Relaxed structures from a DFT study of the CsCl-type NiAl(110) / 6.9 H atoms per nm² / CsCl-type NiAl(110) junction

They can include metastable forms and reference structures, such as a clean host or a free molecule. Learned potentials proposed many of the starting structures, and made any amorphous part.

The stack (Al49H4Ni49), relaxed in r2SCAN under constraints:
102
Lattice="7.0148 0 0 2.3382 8.267 0 0 0 32" pbc="T T F"
Ni 3.507 0 6.5
Al 5.846 0.827 6.5
Ni 1.169 1.653 6.5
Al 3.507 2.48 6.5
Ni 5.846 3.307 6.5
Al 1.169 4.133 6.5
Ni 3.507 4.96 6.5
Al 5.846 5.787 6.5
Ni 8.184 6.614 6.5
Al 3.507 7.44 6.5
Ni 0 0 8.525
Al 2.338 0.827 8.525
Ni 4.676 1.653 8.525
Al 7.015 2.48 8.525
Ni 2.338 3.307 8.525
Al 4.676 4.133 8.525
Ni 7.015 4.96 8.525
Al 2.338 5.787 8.525
Ni 4.676 6.614 8.525
Al 7.015 7.44 8.525
Ni 3.502 0.003 10.532
Al 5.83 0.842 10.52
Ni 5.843 3.318 10.542
Al 8.18 4.132 10.537
Al 5.844 5.784 10.536
Al 3.526 7.432 10.531
Ni 1.177 1.646 10.582
Al 3.508 2.472 10.558
Ni 3.492 4.948 10.557
Ni 8.205 6.619 10.559
Ni 6.98 0.038 12.456
Ni 6.995 4.927 12.549
Ni 4.726 6.595 12.525
Al 7.027 7.402 12.547
Al 2.332 0.791 12.627
Ni 4.687 1.615 12.603
Al 7.001 2.493 12.57
Ni 2.317 3.317 12.556
Al 4.656 4.115 12.558
Al 2.349 5.816 12.606
H 0.699 0.489 13.8
H 2.525 6.05 14.509
Al 5.909 0.842 14.602
Al 3.424 2.406 14.594
Ni 5.778 3.31 14.595
Al 8.116 4.038 14.594
Ni 3.469 4.798 14.621
Al 5.755 5.775 14.597
H 7.148 7.282 14.598
Ni 3.473 7.422 14.591
Ni 5.951 8.228 14.589
H 9.08 7.527 15.394
Al 2.235 0.733 16.5
Ni 4.623 1.567 16.6
Al 6.972 2.431 16.604
Ni 2.294 3.271 16.633
Al 4.636 4.061 16.648
Ni 6.972 4.884 16.632
Al 2.307 5.745 16.621
Ni 4.652 6.525 16.662
Al 6.942 7.363 16.672
Ni 9.253 8.248 16.757
Ni 1.12 1.575 18.592
Al 3.452 2.406 18.635
Ni 5.798 3.248 18.644
Ni 3.45 4.883 18.648
Ni 8.142 6.55 18.639
Al 5.767 0.779 18.686
Al 8.13 4.065 18.658
Al 5.789 5.722 18.66
Al 3.466 7.367 18.673
Ni 5.765 8.216 18.654
Al 2.271 0.764 20.67
Ni 4.612 1.59 20.689
Al 6.964 2.413 20.666
Ni 2.283 3.235 20.672
Al 4.623 4.065 20.674
Ni 6.966 4.906 20.678
Al 2.282 5.718 20.676
Ni 4.618 6.542 20.697
Al 6.953 7.377 20.669
Ni 9.29 8.196 20.698
Al 5.787 0.76 22.698
Ni 1.11 1.586 22.698
Al 3.448 2.413 22.698
Ni 5.787 3.24 22.698
Al 8.125 4.066 22.698
Ni 3.448 4.893 22.698
Al 5.787 5.72 22.698
Ni 8.125 6.547 22.698
Al 3.448 7.373 22.698
Ni 5.787 8.2 22.698
Al 2.279 0.76 24.723
Ni 4.618 1.586 24.723
Al 6.956 2.413 24.723
Ni 2.279 3.24 24.723
Al 4.618 4.066 24.723
Ni 6.956 4.893 24.723
Al 2.279 5.72 24.723
Ni 4.618 6.547 24.723
Al 6.956 7.373 24.723
Ni 9.294 8.2 24.723

The stack (Al49H4Ni49), relaxed in r2SCAN under constraints:
102
Lattice="7.0148 0 0 2.3382 8.267 0 0 0 32" pbc="T T F"
Ni 3.507 0 6.5
Al 5.846 0.827 6.5
Ni 1.169 1.653 6.5
Al 3.507 2.48 6.5
Ni 5.846 3.307 6.5
Al 1.169 4.133 6.5
Ni 3.507 4.96 6.5
Al 5.846 5.787 6.5
Ni 8.184 6.614 6.5
Al 3.507 7.44 6.5
Ni 0 0 8.525
Al 2.338 0.827 8.525
Ni 4.676 1.653 8.525
Al 7.015 2.48 8.525
Ni 2.338 3.307 8.525
Al 4.676 4.133 8.525
Ni 7.015 4.96 8.525
Al 2.338 5.787 8.525
Ni 4.676 6.614 8.525
Al 7.015 7.44 8.525
Al 5.846 0.833 10.548
Ni 1.172 1.666 10.533
Al 3.512 2.484 10.544
Ni 5.849 3.306 10.538
Al 1.172 4.142 10.549
Ni 3.516 4.971 10.542
Ni 8.186 6.621 10.538
Al 3.512 7.447 10.547
Ni 5.847 8.266 10.535
Al 5.85 5.79 10.552
Ni 7.016 0.008 12.564
Al 2.329 0.844 12.55
Ni 4.669 1.647 12.581
Al 7.022 2.491 12.57
Ni 2.361 3.327 12.567
Al 4.692 4.138 12.563
Ni 7.015 4.967 12.583
Al 2.336 5.802 12.565
Ni 4.674 6.62 12.583
Al 7.025 7.438 12.572
Ni 3.492 0.058 14.532
Al 5.856 0.861 14.578
Ni 1.179 1.655 14.596
Al 3.535 2.515 14.596
Ni 5.881 3.355 14.6
Al 1.212 4.127 14.568
Ni 3.524 4.983 14.566
Al 5.85 5.835 14.618
Ni 8.209 6.619 14.625
Al 3.515 7.459 14.61
H 5.408 7.504 15.762
H 7.223 6.386 15.905
H 5.453 0.306 16.438
Ni 0.026 0.091 16.607
Al 2.413 0.845 16.617
Ni 4.744 1.74 16.623
Al 7.098 2.547 16.612
Ni 2.411 3.396 16.614
Al 4.731 4.244 16.611
Ni 7.123 4.963 16.605
Al 2.452 5.869 16.626
H 6.805 7.311 17.883
Ni 1.244 1.691 18.625
Al 3.57 2.554 18.636
Ni 5.91 3.399 18.612
Al 1.226 4.198 18.642
Al 5.86 5.857 18.595
Ni 8.199 6.7 18.602
Al 3.561 7.494 18.595
Ni 3.569 0.101 18.698
Al 5.91 0.918 18.65
Ni 3.549 5.018 18.669
Al 7.073 2.558 20.648
Ni 7.053 5.04 20.65
Ni 4.723 6.682 20.641
Ni 0.054 0.072 20.661
Al 2.382 0.906 20.672
Ni 4.725 1.713 20.662
Ni 2.4 3.397 20.657
Al 4.736 4.201 20.664
Al 2.375 5.871 20.652
Al 7.072 7.508 20.686
Ni 3.563 0.082 22.679
Al 5.901 0.909 22.679
Ni 1.225 1.735 22.679
Al 3.563 2.562 22.679
Ni 5.901 3.389 22.679
Al 1.225 4.215 22.679
Ni 3.563 5.042 22.679
Al 5.901 5.869 22.679
Ni 8.24 6.696 22.679
Al 3.563 7.522 22.679
Ni 0.056 0.082 24.704
Al 2.394 0.909 24.704
Ni 4.732 1.735 24.704
Al 7.07 2.562 24.704
Ni 2.394 3.389 24.704
Al 4.732 4.215 24.704
Ni 7.07 5.042 24.704
Al 2.394 5.869 24.704
Ni 4.732 6.696 24.704
Al 7.07 7.522 24.704

The stack (Al49H4Ni49), relaxed in r2SCAN under constraints:
102
Lattice="7.0148 0 0 2.3382 8.267 0 0 0 32" pbc="T T F"
Ni 3.507 0 6.5
Al 5.846 0.827 6.5
Ni 1.169 1.653 6.5
Al 3.507 2.48 6.5
Ni 5.846 3.307 6.5
Al 1.169 4.133 6.5
Ni 3.507 4.96 6.5
Al 5.846 5.787 6.5
Ni 8.184 6.614 6.5
Al 3.507 7.44 6.5
Ni 0 0 8.525
Al 2.338 0.827 8.525
Ni 4.676 1.653 8.525
Al 7.015 2.48 8.525
Ni 2.338 3.307 8.525
Al 4.676 4.133 8.525
Ni 7.015 4.96 8.525
Al 2.338 5.787 8.525
Ni 4.676 6.614 8.525
Al 7.015 7.44 8.525
Ni 3.488 0.004 10.522
Al 5.827 0.84 10.52
Al 1.174 4.133 10.543
Al 5.847 5.781 10.536
Al 3.516 7.429 10.532
Ni 1.166 1.648 10.577
Al 3.515 2.476 10.551
Ni 5.86 3.311 10.552
Ni 3.497 4.949 10.559
Ni 8.206 6.608 10.567
Ni 6.966 0.044 12.46
Ni 4.7 6.576 12.524
Al 6.992 7.429 12.519
Al 2.32 0.813 12.591
Ni 4.691 1.638 12.593
Al 7.05 2.499 12.604
Ni 2.37 3.336 12.554
Al 4.702 4.127 12.558
Ni 7.028 4.956 12.56
Al 2.364 5.825 12.648
H 9.124 7.479 13.802
H 2.155 0.547 14.501
Ni 3.661 0.062 14.616
Al 5.97 0.917 14.593
Al 3.522 2.523 14.598
Ni 5.876 3.389 14.607
Al 1.192 4.157 14.595
Ni 3.557 4.892 14.581
Al 5.809 5.844 14.596
H 7.187 7.372 14.595
Ni 3.517 7.485 14.591
H 0.653 0.52 15.405
Al 2.399 5.914 16.489
Al 2.394 0.873 16.646
Ni 4.739 1.69 16.593
Al 7.068 2.566 16.625
Ni 2.385 3.388 16.631
Al 4.717 4.189 16.636
Ni 7.052 5.005 16.638
Ni 4.759 6.66 16.661
Al 7.067 7.477 16.669
Ni 7.024 0.103 16.76
Ni 1.217 1.721 18.63
Al 3.561 2.544 18.647
Ni 5.893 3.383 18.648
Ni 3.536 5.021 18.619
Ni 8.269 6.677 18.619
Ni 3.551 0.065 18.682
Al 5.877 0.909 18.69
Al 1.218 4.207 18.652
Al 5.893 5.85 18.662
Al 3.575 7.494 18.677
Ni 0.053 0.066 20.702
Al 2.383 0.898 20.68
Ni 4.722 1.725 20.69
Al 7.065 2.552 20.675
Ni 2.383 3.37 20.672
Al 4.723 4.204 20.671
Ni 7.072 5.039 20.685
Al 2.393 5.851 20.673
Ni 4.733 6.678 20.702
Al 7.075 7.504 20.674
Ni 3.559 0.068 22.702
Al 5.897 0.895 22.702
Ni 1.221 1.722 22.702
Al 3.559 2.548 22.702
Ni 5.897 3.375 22.702
Al 1.221 4.202 22.702
Ni 3.559 5.029 22.702
Al 5.897 5.855 22.702
Ni 8.236 6.682 22.702
Al 3.559 7.509 22.702
Ni 0.052 0.068 24.727
Al 2.39 0.895 24.727
Ni 4.728 1.722 24.727
Al 7.067 2.548 24.727
Ni 2.39 3.375 24.727
Al 4.728 4.202 24.727
Ni 7.067 5.029 24.727
Al 2.39 5.855 24.727
Ni 4.728 6.682 24.727
Al 7.067 7.509 24.727

The stack (Al49H4Ni49), relaxed in r2SCAN under constraints:
102
Lattice="7.0148 0 0 2.3382 8.267 0 0 0 32" pbc="T T F"
Ni 3.507 0 6.5
Al 5.846 0.827 6.5
Ni 1.169 1.653 6.5
Al 3.507 2.48 6.5
Ni 5.846 3.307 6.5
Al 1.169 4.133 6.5
Ni 3.507 4.96 6.5
Al 5.846 5.787 6.5
Ni 8.184 6.614 6.5
Al 3.507 7.44 6.5
Ni 0 0 8.525
Al 2.338 0.827 8.525
Ni 4.676 1.653 8.525
Al 7.015 2.48 8.525
Ni 2.338 3.307 8.525
Al 4.676 4.133 8.525
Ni 7.015 4.96 8.525
Al 2.338 5.787 8.525
Ni 4.676 6.614 8.525
Al 7.015 7.44 8.525
Ni 3.5 0.002 10.531
Al 5.826 0.845 10.517
Ni 5.845 3.317 10.545
Al 8.18 4.132 10.539
Al 5.844 5.782 10.539
Al 3.528 7.428 10.529
Ni 1.177 1.645 10.582
Al 3.508 2.471 10.56
Ni 3.492 4.946 10.56
Ni 8.205 6.621 10.56
Ni 6.967 0.021 12.436
Ni 4.714 6.578 12.534
Al 7.014 7.399 12.547
Al 2.341 0.789 12.624
Ni 4.688 1.616 12.608
Al 7.004 2.486 12.576
Ni 2.32 3.322 12.559
Al 4.661 4.11 12.564
Ni 6.997 4.924 12.557
Al 2.34 5.821 12.617
H 0.715 0.468 13.724
Al 5.912 0.8 14.601
Al 3.434 2.426 14.6
Ni 5.792 3.296 14.603
Al 8.124 4.045 14.599
Ni 3.468 4.836 14.605
Al 5.773 5.78 14.6
H 2.497 6.129 14.598
H 7.178 7.302 14.598
Ni 3.48 7.439 14.594
Ni 5.963 8.237 14.606
H 0.718 0.459 15.476
Al 2.341 0.789 16.583
Ni 4.688 1.615 16.594
Al 7.006 2.483 16.629
Ni 2.321 3.323 16.639
Al 4.662 4.109 16.643
Ni 6.997 4.92 16.642
Al 2.34 5.819 16.589
Ni 4.714 6.58 16.664
Al 7.016 7.397 16.661
Ni 6.97 0.017 16.764
Ni 1.178 1.643 18.616
Al 3.509 2.467 18.643
Ni 3.493 4.944 18.638
Ni 8.207 6.616 18.64
Al 5.828 0.839 18.691
Ni 5.843 3.311 18.652
Al 8.179 4.13 18.664
Al 5.843 5.779 18.666
Al 3.529 7.424 18.681
Ni 5.838 8.266 18.668
Al 2.332 0.822 20.68
Ni 4.671 1.652 20.693
Al 7.018 2.475 20.676
Ni 2.335 3.292 20.677
Al 4.675 4.127 20.679
Ni 7.021 4.966 20.69
Al 2.34 5.777 20.681
Ni 4.679 6.602 20.707
Al 7.017 7.435 20.679
Ni 2.339 8.258 20.704
Al 5.845 0.818 22.706
Ni 1.169 1.645 22.706
Al 3.507 2.472 22.706
Ni 5.845 3.299 22.706
Al 1.169 4.125 22.706
Ni 3.507 4.952 22.706
Al 5.845 5.779 22.706
Ni 8.183 6.605 22.706
Al 3.507 7.432 22.706
Ni 5.845 8.259 22.706
Al 2.338 0.818 24.731
Ni 4.676 1.645 24.731
Al 7.014 2.472 24.731
Ni 2.338 3.299 24.731
Al 4.676 4.125 24.731
Ni 7.014 4.952 24.731
Al 2.338 5.779 24.731
Ni 4.676 6.605 24.731
Al 7.014 7.432 24.731
Ni 2.338 8.259 24.731

The stack (Al49H4Ni49), relaxed in r2SCAN under constraints:
102
Lattice="7.0148 0 0 2.3382 8.267 0 0 0 32" pbc="T T F"
Ni 3.507 0 6.5
Al 5.846 0.827 6.5
Ni 1.169 1.653 6.5
Al 3.507 2.48 6.5
Ni 5.846 3.307 6.5
Al 1.169 4.133 6.5
Ni 3.507 4.96 6.5
Al 5.846 5.787 6.5
Ni 8.184 6.614 6.5
Al 3.507 7.44 6.5
Ni 0 0 8.525
Al 2.338 0.827 8.525
Ni 4.676 1.653 8.525
Al 7.015 2.48 8.525
Ni 2.338 3.307 8.525
Al 4.676 4.133 8.525
Ni 7.015 4.96 8.525
Al 2.338 5.787 8.525
Ni 4.676 6.614 8.525
Al 7.015 7.44 8.525
Ni 3.5 0.005 10.527
Al 5.83 0.842 10.514
Ni 5.846 3.32 10.536
Al 1.17 4.134 10.535
Al 5.84 5.786 10.535
Al 3.524 7.428 10.537
Ni 1.178 1.645 10.58
Al 3.509 2.475 10.553
Ni 3.485 4.955 10.567
Ni 8.211 6.61 10.564
Ni 6.972 0.048 12.447
Ni 2.326 3.32 12.547
Al 4.664 4.111 12.548
Ni 6.999 4.933 12.532
Ni 4.722 6.584 12.548
Al 7.023 7.405 12.533
Al 2.337 0.788 12.613
Ni 4.692 1.615 12.595
Al 7.006 2.499 12.566
Al 2.342 5.845 12.687
H 0.697 0.572 13.772
Ni 3.447 7.506 14.549
Al 5.91 0.816 14.593
Al 3.422 2.379 14.585
Ni 5.785 3.288 14.585
Al 8.13 4.056 14.585
Ni 3.471 4.747 14.578
Al 5.821 5.739 14.572
H 7.155 7.285 14.589
Ni 5.948 8.209 14.573
H 3.817 6.131 15.315
H 9.062 7.42 15.361
Al 2.224 0.729 16.488
Ni 4.62 1.539 16.589
Al 6.974 2.407 16.583
Ni 2.298 3.254 16.623
Al 4.632 4.017 16.638
Ni 6.937 4.865 16.62
Al 2.248 5.712 16.597
Ni 4.651 6.524 16.667
Al 6.931 7.346 16.661
Ni 9.233 8.21 16.725
Ni 1.109 1.555 18.581
Al 3.442 2.385 18.624
Ni 5.793 3.219 18.63
Al 8.118 4.041 18.645
Ni 3.434 4.868 18.612
Ni 8.126 6.529 18.624
Ni 5.751 8.197 18.642
Al 5.76 0.753 18.669
Al 5.778 5.696 18.657
Al 3.445 7.348 18.66
Al 2.256 0.737 20.656
Ni 4.598 1.564 20.673
Al 6.95 2.386 20.652
Ni 2.268 3.207 20.66
Al 4.607 4.04 20.654
Ni 6.953 4.877 20.668
Al 2.269 5.689 20.657
Ni 4.601 6.515 20.681
Al 6.938 7.35 20.655
Ni 9.274 8.168 20.685
Al 5.771 0.73 22.682
Ni 1.094 1.557 22.682
Al 3.432 2.383 22.682
Ni 5.771 3.21 22.682
Al 8.109 4.037 22.682
Ni 3.432 4.863 22.682
Al 5.771 5.69 22.682
Ni 8.109 6.517 22.682
Al 3.432 7.344 22.682
Ni 5.771 8.17 22.682
Al 2.263 0.73 24.707
Ni 4.602 1.557 24.707
Al 6.94 2.383 24.707
Ni 2.263 3.21 24.707
Al 4.602 4.037 24.707
Ni 6.94 4.863 24.707
Al 2.263 5.69 24.707
Ni 4.602 6.517 24.707
Al 6.94 7.344 24.707
Ni 9.278 8.17 24.707

The stack (Al49H4Ni49), relaxed in r2SCAN under constraints:
102
Lattice="7.0148 0 0 2.3382 8.267 0 0 0 32" pbc="T T F"
Ni 3.507 0 6.5
Al 5.846 0.827 6.5
Ni 1.169 1.653 6.5
Al 3.507 2.48 6.5
Ni 5.846 3.307 6.5
Al 1.169 4.133 6.5
Ni 3.507 4.96 6.5
Al 5.846 5.787 6.5
Ni 8.184 6.614 6.5
Al 3.507 7.44 6.5
Ni 0 0 8.525
Al 2.338 0.827 8.525
Ni 4.676 1.653 8.525
Al 7.015 2.48 8.525
Ni 2.338 3.307 8.525
Al 4.676 4.133 8.525
Ni 7.015 4.96 8.525
Al 2.338 5.787 8.525
Ni 4.676 6.614 8.525
Al 7.015 7.44 8.525
Ni 3.498 0.003 10.534
Al 5.825 0.841 10.521
Al 1.169 4.132 10.544
Al 5.846 5.78 10.539
Ni 8.198 6.612 10.544
Al 3.521 7.431 10.529
Ni 1.169 1.653 10.56
Al 3.509 2.475 10.557
Ni 5.851 3.311 10.554
Ni 3.494 4.947 10.559
Ni 6.972 0.036 12.431
Ni 4.721 6.6 12.511
Al 7.031 7.413 12.549
Al 2.286 0.802 12.608
Ni 4.666 1.623 12.598
Al 7.026 2.473 12.59
Ni 2.342 3.333 12.564
Al 4.677 4.125 12.563
Ni 7.013 4.929 12.564
Al 2.355 5.843 12.612
H 2.549 6.082 14.534
Ni 3.61 0.017 14.609
H 2.052 0.507 14.607
Al 6.003 0.857 14.558
Al 3.49 2.466 14.601
Ni 5.818 3.345 14.605
Al 8.152 4.057 14.602
Ni 3.506 4.842 14.627
Al 5.784 5.802 14.604
H 7.144 7.331 14.599
Ni 3.478 7.452 14.555
H 9.114 7.615 15.355
Al 2.301 0.775 16.611
Ni 4.677 1.597 16.585
Al 7.015 2.457 16.613
Ni 2.337 3.296 16.641
Ni 7.012 4.917 16.641
Al 2.346 5.773 16.634
Al 4.676 4.093 16.658
Ni 4.684 6.556 16.689
Al 6.983 7.393 16.685
Ni 6.965 0.004 16.765
Ni 1.149 1.608 18.626
Al 3.498 2.432 18.649
Al 5.807 0.804 18.692
Ni 5.839 3.272 18.654
Al 8.169 4.092 18.669
Ni 3.489 4.904 18.663
Al 5.829 5.745 18.676
Ni 8.181 6.576 18.655
Al 3.502 7.391 18.693
Ni 5.812 8.233 18.687
Al 2.311 0.79 20.69
Ni 4.652 1.613 20.701
Al 7.001 2.44 20.685
Ni 2.324 3.262 20.684
Al 4.665 4.089 20.69
Ni 7.008 4.931 20.696
Al 2.324 5.743 20.692
Ni 4.661 6.567 20.714
Al 6.998 7.4 20.69
Ni 9.331 8.222 20.713
Al 5.829 0.785 22.714
Ni 1.152 1.612 22.714
Al 3.49 2.439 22.714
Ni 5.829 3.265 22.714
Al 8.167 4.092 22.714
Ni 3.49 4.919 22.714
Al 5.829 5.745 22.714
Ni 8.167 6.572 22.714
Al 3.49 7.399 22.714
Ni 5.829 8.225 22.714
Al 2.321 0.785 24.739
Ni 4.66 1.612 24.739
Al 6.998 2.439 24.739
Ni 2.321 3.265 24.739
Al 4.66 4.092 24.739
Ni 6.998 4.919 24.739
Al 2.321 5.745 24.739
Ni 4.66 6.572 24.739
Al 6.998 7.399 24.739
Ni 9.336 8.225 24.739

The stack (Al49H4Ni49), relaxed in r2SCAN under constraints:
102
Lattice="7.0148 0 0 2.3382 8.267 0 0 0 32" pbc="T T F"
Ni 3.507 0 6.5
Al 5.846 0.827 6.5
Ni 1.169 1.653 6.5
Al 3.507 2.48 6.5
Ni 5.846 3.307 6.5
Al 1.169 4.133 6.5
Ni 3.507 4.96 6.5
Al 5.846 5.787 6.5
Ni 8.184 6.614 6.5
Al 3.507 7.44 6.5
Ni 0 0 8.525
Al 2.338 0.827 8.525
Ni 4.676 1.653 8.525
Al 7.015 2.48 8.525
Ni 2.338 3.307 8.525
Al 4.676 4.133 8.525
Ni 7.015 4.96 8.525
Al 2.338 5.787 8.525
Ni 4.676 6.614 8.525
Al 7.015 7.44 8.525
Ni 3.482 0.01 10.538
Al 5.829 0.839 10.519
Al 3.516 2.469 10.549
Ni 5.862 3.312 10.539
Al 1.174 4.132 10.534
Al 5.845 5.786 10.532
Al 3.516 7.435 10.528
Ni 1.183 1.641 10.59
Ni 3.497 4.955 10.551
Ni 8.202 6.609 10.569
Ni 6.97 0.033 12.457
Ni 2.368 3.333 12.528
Al 4.7 4.12 12.536
Ni 7.021 4.946 12.548
Ni 4.684 6.586 12.519
Al 6.987 7.427 12.523
Ni 4.687 1.624 12.586
Al 7.039 2.49 12.581
Al 2.358 5.82 12.64
Al 2.293 0.802 12.696
H 2.133 7.469 13.815
Ni 3.56 4.861 14.548
H 7.215 7.403 14.531
Ni 3.676 0.053 14.616
Al 6.003 0.904 14.582
Al 3.517 2.491 14.578
Ni 5.874 3.382 14.576
Al 1.21 4.106 14.559
Al 5.774 5.863 14.553
Ni 3.537 7.488 14.581
H 0.798 0.573 15.351
H 7.79 5.863 15.477
Al 2.489 5.954 16.479
Al 2.42 0.918 16.553
Ni 4.79 1.743 16.571
Al 7.109 2.607 16.592
Ni 2.434 3.426 16.608
Al 4.757 4.234 16.6
Ni 7.099 5.071 16.582
Ni 4.825 6.73 16.621
Ni 0.065 0.15 16.713
Al 7.115 7.554 16.656
Ni 3.601 0.134 18.639
Ni 1.277 1.771 18.581
Al 3.614 2.6 18.613
Ni 5.95 3.45 18.607
Al 1.275 4.263 18.617
Ni 3.595 5.079 18.588
Al 5.947 5.914 18.629
Ni 8.326 6.738 18.597
Al 3.63 7.554 18.641
Al 5.937 0.969 18.654
Al 2.435 0.955 20.643
Al 7.12 2.609 20.633
Ni 2.439 3.425 20.639
Al 4.779 4.259 20.634
Ni 7.126 5.096 20.648
Al 2.448 5.908 20.639
Al 7.126 7.563 20.637
Ni 0.105 0.125 20.662
Ni 4.773 1.777 20.658
Ni 4.786 6.736 20.665
Ni 3.614 0.127 22.663
Al 5.952 0.954 22.663
Ni 1.276 1.78 22.663
Al 3.614 2.607 22.663
Ni 5.952 3.434 22.663
Al 1.276 4.261 22.663
Ni 3.614 5.087 22.663
Al 5.952 5.914 22.663
Ni 8.291 6.741 22.663
Al 3.614 7.567 22.663
Ni 0.107 0.127 24.688
Al 2.445 0.954 24.688
Ni 4.783 1.78 24.688
Al 7.122 2.607 24.688
Ni 2.445 3.434 24.688
Al 4.783 4.261 24.688
Ni 7.122 5.087 24.688
Al 2.445 5.914 24.688
Ni 4.783 6.741 24.688
Al 7.122 7.567 24.688

The stack (Al49H4Ni49), relaxed in r2SCAN under constraints:
102
Lattice="7.0148 0 0 2.3382 8.267 0 0 0 32" pbc="T T F"
Ni 3.507 0 6.5
Al 5.846 0.827 6.5
Ni 1.169 1.653 6.5
Al 3.507 2.48 6.5
Ni 5.846 3.307 6.5
Al 1.169 4.133 6.5
Ni 3.507 4.96 6.5
Al 5.846 5.787 6.5
Ni 8.184 6.614 6.5
Al 3.507 7.44 6.5
Ni 0 0 8.525
Al 2.338 0.827 8.525
Ni 4.676 1.653 8.525
Al 7.015 2.48 8.525
Ni 2.338 3.307 8.525
Al 4.676 4.133 8.525
Ni 7.015 4.96 8.525
Al 2.338 5.787 8.525
Ni 4.676 6.614 8.525
Al 7.015 7.44 8.525
Ni 3.491 0.004 10.535
Al 5.817 0.843 10.514
Ni 5.86 3.316 10.546
Al 1.176 4.13 10.536
Al 5.847 5.789 10.544
Al 3.521 7.424 10.533
Ni 1.163 1.644 10.58
Al 3.513 2.473 10.55
Ni 3.504 4.945 10.553
Ni 8.194 6.613 10.568
Ni 6.957 0.048 12.428
Ni 7.04 4.945 12.545
Al 2.299 0.81 12.607
Ni 4.671 1.634 12.596
Al 7.036 2.49 12.605
Ni 2.368 3.327 12.553
Al 4.708 4.126 12.551
Al 2.369 5.807 12.611
Ni 4.717 6.59 12.557
Al 7 7.432 12.571
H 9.077 7.427 13.699
Ni 3.586 0.049 14.601
H 2.07 0.618 14.601
Al 5.932 0.88 14.597
Al 3.51 2.487 14.596
Ni 5.856 3.38 14.599
Al 1.187 4.113 14.593
Ni 3.546 4.854 14.556
Al 5.937 5.841 14.583
Ni 3.429 7.571 14.56
H 3.911 6.209 15.323
H 9.081 7.472 15.477
Al 2.301 0.832 16.593
Ni 4.673 1.631 16.599
Al 7.038 2.491 16.592
Ni 2.371 3.341 16.633
Al 4.705 4.114 16.642
Ni 7.021 4.95 16.634
Al 2.331 5.794 16.616
Al 7.013 7.435 16.622
Ni 4.729 6.626 16.682
Ni 6.968 0.043 16.766
Ni 1.158 1.646 18.616
Al 3.51 2.474 18.647
Ni 5.858 3.309 18.644
Ni 3.507 4.947 18.626
Ni 8.188 6.617 18.633
Ni 3.491 0.004 18.656
Al 5.818 0.841 18.689
Al 1.171 4.13 18.66
Al 5.85 5.783 18.667
Al 3.514 7.428 18.683
Al 2.327 0.824 20.673
Ni 4.665 1.652 20.693
Al 7.014 2.477 20.674
Ni 2.334 3.294 20.678
Al 4.677 4.129 20.673
Ni 7.025 4.969 20.687
Al 2.34 5.778 20.672
Ni 4.674 6.604 20.7
Al 7.011 7.438 20.675
Ni 9.345 8.258 20.703
Al 5.843 0.822 22.701
Ni 1.167 1.649 22.701
Al 3.505 2.475 22.701
Ni 5.843 3.302 22.701
Al 8.182 4.129 22.701
Ni 3.505 4.956 22.701
Al 5.843 5.782 22.701
Ni 8.182 6.609 22.701
Al 3.505 7.436 22.701
Ni 5.843 8.262 22.701
Al 2.336 0.822 24.726
Ni 4.674 1.649 24.726
Al 7.012 2.475 24.726
Ni 2.336 3.302 24.726
Al 4.674 4.129 24.726
Ni 7.012 4.956 24.726
Al 2.336 5.782 24.726
Ni 4.674 6.609 24.726
Al 7.012 7.436 24.726
Ni 9.351 8.262 24.726

The stack (Al49H4Ni49), relaxed in r2SCAN under constraints:
102
Lattice="7.0148 0 0 2.3382 8.267 0 0 0 32" pbc="T T F"
Ni 3.507 0 6.5
Al 5.846 0.827 6.5
Ni 1.169 1.653 6.5
Al 3.507 2.48 6.5
Ni 5.846 3.307 6.5
Al 1.169 4.133 6.5
Ni 3.507 4.96 6.5
Al 5.846 5.787 6.5
Ni 8.184 6.614 6.5
Al 3.507 7.44 6.5
Ni 0 0 8.525
Al 2.338 0.827 8.525
Ni 4.676 1.653 8.525
Al 7.015 2.48 8.525
Ni 2.338 3.307 8.525
Al 4.676 4.133 8.525
Ni 7.015 4.96 8.525
Al 2.338 5.787 8.525
Ni 4.676 6.614 8.525
Al 7.015 7.44 8.525
Ni 1.172 1.651 10.526
Ni 5.84 3.309 10.525
Al 1.172 4.134 10.55
Ni 3.507 4.952 10.541
Ni 8.187 6.621 10.546
Ni 5.845 8.257 10.54
Al 5.841 0.825 10.551
Al 3.504 2.476 10.555
Al 5.849 5.785 10.553
Al 3.507 7.436 10.55
Al 2.349 0.816 12.549
Al 7.003 2.48 12.53
Ni 7.015 0.005 12.584
Ni 4.674 1.655 12.587
Ni 2.33 3.308 12.595
Al 4.681 4.125 12.571
Ni 7.024 4.946 12.577
Al 2.335 5.789 12.566
Ni 4.672 6.594 12.581
Al 7.013 7.436 12.583
Ni 1.165 1.614 14.51
Ni 3.498 0.029 14.606
Al 5.841 0.815 14.602
Al 3.485 2.504 14.636
Ni 5.836 3.3 14.607
Al 1.186 4.125 14.633
Ni 3.517 4.987 14.578
Al 5.859 5.793 14.591
Ni 8.203 6.598 14.606
Al 3.513 7.442 14.605
H 7.158 2.59 15.266
Ni 0.025 0.063 16.641
Al 2.359 0.86 16.613
Ni 4.694 1.655 16.635
Al 4.604 4.133 16.623
Ni 7.002 5.015 16.626
Al 2.357 5.792 16.632
Ni 4.705 6.603 16.628
Al 7.038 7.454 16.629
H 8.119 3.959 16.669
H 0.688 1.512 17.156
H 5.854 2.634 17.158
Ni 3.484 0.002 18.636
Al 3.437 2.481 18.623
Ni 5.792 3.277 18.634
Al 8.154 4.081 18.603
Al 5.812 0.793 18.667
Ni 1.13 1.589 18.702
Ni 3.49 4.956 18.68
Al 5.837 5.771 18.657
Ni 8.19 6.579 18.655
Al 3.507 7.397 18.658
Al 2.315 0.783 20.683
Ni 4.632 1.624 20.67
Al 6.968 2.446 20.671
Ni 2.289 3.267 20.654
Al 4.641 4.091 20.675
Ni 6.982 4.917 20.673
Al 2.3 5.748 20.68
Ni 4.646 6.559 20.68
Al 6.984 7.405 20.666
Ni 9.33 8.234 20.666
Al 5.81 0.785 22.691
Ni 1.133 1.612 22.691
Al 3.472 2.439 22.691
Ni 5.81 3.266 22.691
Al 8.148 4.092 22.691
Ni 3.472 4.919 22.691
Al 5.81 5.746 22.691
Ni 8.148 6.572 22.691
Al 3.472 7.399 22.691
Ni 5.81 8.226 22.691
Al 2.303 0.785 24.716
Ni 4.641 1.612 24.716
Al 6.979 2.439 24.716
Ni 2.303 3.266 24.716
Al 4.641 4.092 24.716
Ni 6.979 4.919 24.716
Al 2.303 5.746 24.716
Ni 4.641 6.572 24.716
Al 6.979 7.399 24.716
Ni 9.317 8.226 24.716
